Relaxed surfaces of YMnCu4 (F-43m)

Miller indices refer to the conventional cell with roughly a = 7.1 Å. A slab's termination, or an adsorbate's site, needn't be the most stable one. Unless it was free, the lattice is the bulk crystal's, which may come from another functional.

A (111) slab (12 Cu, 3 Mn and 3 Y atoms, net moment 13.5 μB), relaxed in r2SCAN with the first 6 atoms held:
18
Lattice="5.0147 0 0 -2.5073 4.3429 0 0 0 26.0422" pbc="T T F"
Cu 2.507 0.017 11.744
Cu 1.268 2.163 11.744
Cu 3.747 2.163 11.744
Mn 0 0 13.274
Cu 2.507 1.448 13.768
Y 0 2.895 14.298
Cu 0 1.431 7.758
Cu -1.268 3.627 7.758
Cu 1.268 3.627 7.758
Mn 2.507 1.448 8.83
Cu 0 2.895 9.704
Y 0 0 10.225
Cu 1.253 0.723 15.855
Cu 3.762 0.723 15.855
Cu 2.507 2.896 15.855
Mn 0 2.895 17.299
Cu 0 0 17.828
Y 2.507 1.448 18.402

A (100) slab (24 Cu, 6 Mn and 6 Y atoms, net moment 26.5 μB), relaxed in r2SCAN:
36
Lattice="7.0919 0 0 0 7.0919 0 0 0 25.9378" pbc="T T F"
Mn 5.319 1.773 7.973
Cu 2.767 1.006 8.67
Cu 0.779 2.54 8.67
Cu 6.084 4.328 8.669
Cu 4.554 6.31 8.669
Y 3.39 3.699 9.313
Y 0.156 6.939 9.313
Cu 0.85 4.401 10.349
Cu 2.696 6.237 10.349
Cu 4.465 0.913 10.366
Cu 6.173 2.633 10.366
Mn 5.319 5.319 11.139
Mn 1.773 1.773 11.156
Cu 6.251 0.853 12.072
Cu 4.387 2.693 12.072
Cu 2.664 4.415 12.081
Cu 0.882 6.223 12.081
Y 3.571 0 12.969
Y 7.067 3.546 12.969
Cu 0.882 0.869 13.856
Cu 2.664 2.677 13.856
Cu 4.387 4.399 13.866
Cu 6.251 6.239 13.866
Mn 5.319 1.773 14.799
Mn 1.773 5.319 14.782
Cu 2.696 0.855 15.588
Cu 0.85 2.691 15.588
Cu 6.173 4.459 15.572
Cu 4.465 6.179 15.572
Y 0.156 0.153 16.625
Y 3.39 3.393 16.625
Cu 4.554 0.782 17.269
Cu 6.084 2.764 17.269
Cu 0.779 4.552 17.267
Cu 2.767 6.086 17.267
Mn 5.319 5.319 17.964

A (311) slab (20 Cu, 5 Mn and 5 Y atoms, net moment 21.8 μB), relaxed in r2SCAN with the first 11 atoms held:
30
Lattice="5.0147 0 0 -2.5073 8.3159 0 0 0 25.1926" pbc="T T F"
Cu 0 6.795 10.845
Cu 1.268 2.642 10.87
Cu 3.747 2.642 10.87
Mn 2.507 5.292 11.128
Cu 2.507 0.773 11.927
Y 0 4.536 12.731
Cu 2.507 3.015 12.983
Cu -1.268 7.178 13.008
Cu 1.268 7.178 13.008
Mn 0 1.512 13.266
Cu 2.507 5.309 14.065
Cu 2.507 8.309 7.894
Y 2.507 3.762 8.43
Cu 0 2.208 8.775
Cu -1.261 6.407 8.814
Cu 1.261 6.407 8.814
Mn 2.507 0.608 8.874
Cu 0 4.517 9.757
Y 0 0.015 10.624
Y 2.507 0.731 14.779
Cu 1.265 3.425 15.14
Cu 3.75 3.425 15.14
Cu 2.507 7.496 15.117
Mn 0 6.001 15.462
Cu 0 1.551 16.198
Y 2.507 5.34 17.118
Cu -1.203 8.012 17.119
Cu 1.203 8.012 17.119
Cu 0 3.791 17.165
Mn 2.507 2.208 17.346

A (110) slab (20 Cu, 5 Mn and 5 Y atoms, net moment 22 μB), relaxed in r2SCAN:
30
Lattice="5.0147 0 0 0 7.0919 0 0 0 27.8081" pbc="T T F"
Cu 0 2.638 7.87
Y 0 7.049 8.784
Mn 2.507 1.982 8.879
Cu 1.265 4.398 9.053
Cu 3.749 4.398 9.053
Cu 2.507 6.265 10.072
Cu 0 2.624 10.205
Mn 0 5.381 11.314
Cu 1.258 0.843 11.361
Cu 3.757 0.843 11.361
Y 2.507 3.54 11.5
Cu 2.507 6.221 12.625
Cu 0 2.637 12.687
Mn 2.507 1.702 13.904
Cu 1.231 4.423 13.904
Cu 3.784 4.423 13.904
Y 0 7.055 13.904
Cu 0 2.637 15.121
Cu 2.507 6.221 15.183
Y 2.507 3.54 16.308
Cu 1.258 0.843 16.448
Cu 3.757 0.843 16.448
Mn 0 5.381 16.494
Cu 0 2.624 17.603
Cu 2.507 6.265 17.737
Cu 1.265 4.398 18.755
Cu 3.749 4.398 18.755
Mn 2.507 1.982 18.93
Y 0 7.049 19.024
Cu 0 2.638 19.938

A (211) slab (32 Cu, 8 Mn and 8 Y atoms, net moment 35.5 μB), relaxed in r2SCAN with the first 18 atoms held:
48
Lattice="5.0147 0 0 0 12.2834 0 0 0 26.1489" pbc="T T F"
Cu 2.507 10.742 11.244
Y 0 0 11.261
Cu 0 4.624 11.261
Mn 0 9.213 11.261
Cu 1.268 2.553 11.993
Cu 3.747 2.553 11.993
Cu 2.507 0.529 12.708
Mn 2.507 5.118 12.708
Cu 0 6.648 12.692
Y 2.507 8.189 12.708
Cu 1.239 10.742 13.44
Cu 3.775 10.742 13.44
Cu 2.507 2.553 14.139
Mn 0 1.024 14.156
Y 0 4.094 14.156
Cu 0 8.718 14.156
Cu 1.268 6.648 14.888
Cu 3.747 6.648 14.888
Cu 1.27 2.605 7.801
Cu 3.744 2.605 7.801
Y 0 8.229 8.322
Mn 0 5.072 8.395
Cu 2.507 6.561 8.444
Cu 0 0.499 8.47
Cu 1.247 10.75 9.156
Cu 3.768 10.75 9.156
Mn 2.507 0.89 9.446
Cu 0 2.572 9.833
Cu 2.507 8.722 9.763
Y 2.507 4.096 9.859
Cu 1.216 6.685 10.533
Cu 3.798 6.685 10.533
Y 2.507 0.005 15.531
Cu 2.507 4.632 15.635
Mn 2.507 9.19 15.588
Cu 0 10.72 15.593
Cu 1.268 2.581 16.324
Cu 3.747 2.581 16.324
Mn 0 5.015 16.961
Cu 2.507 6.626 17.049
Cu 0 0.583 17.089
Y 0 8.099 17.114
Cu 1.28 10.867 17.707
Cu 3.735 10.867 17.707
Cu 2.507 8.819 18.153
Mn 2.507 1.064 18.296
Cu 0 2.725 18.374
Y 2.507 4.24 18.527
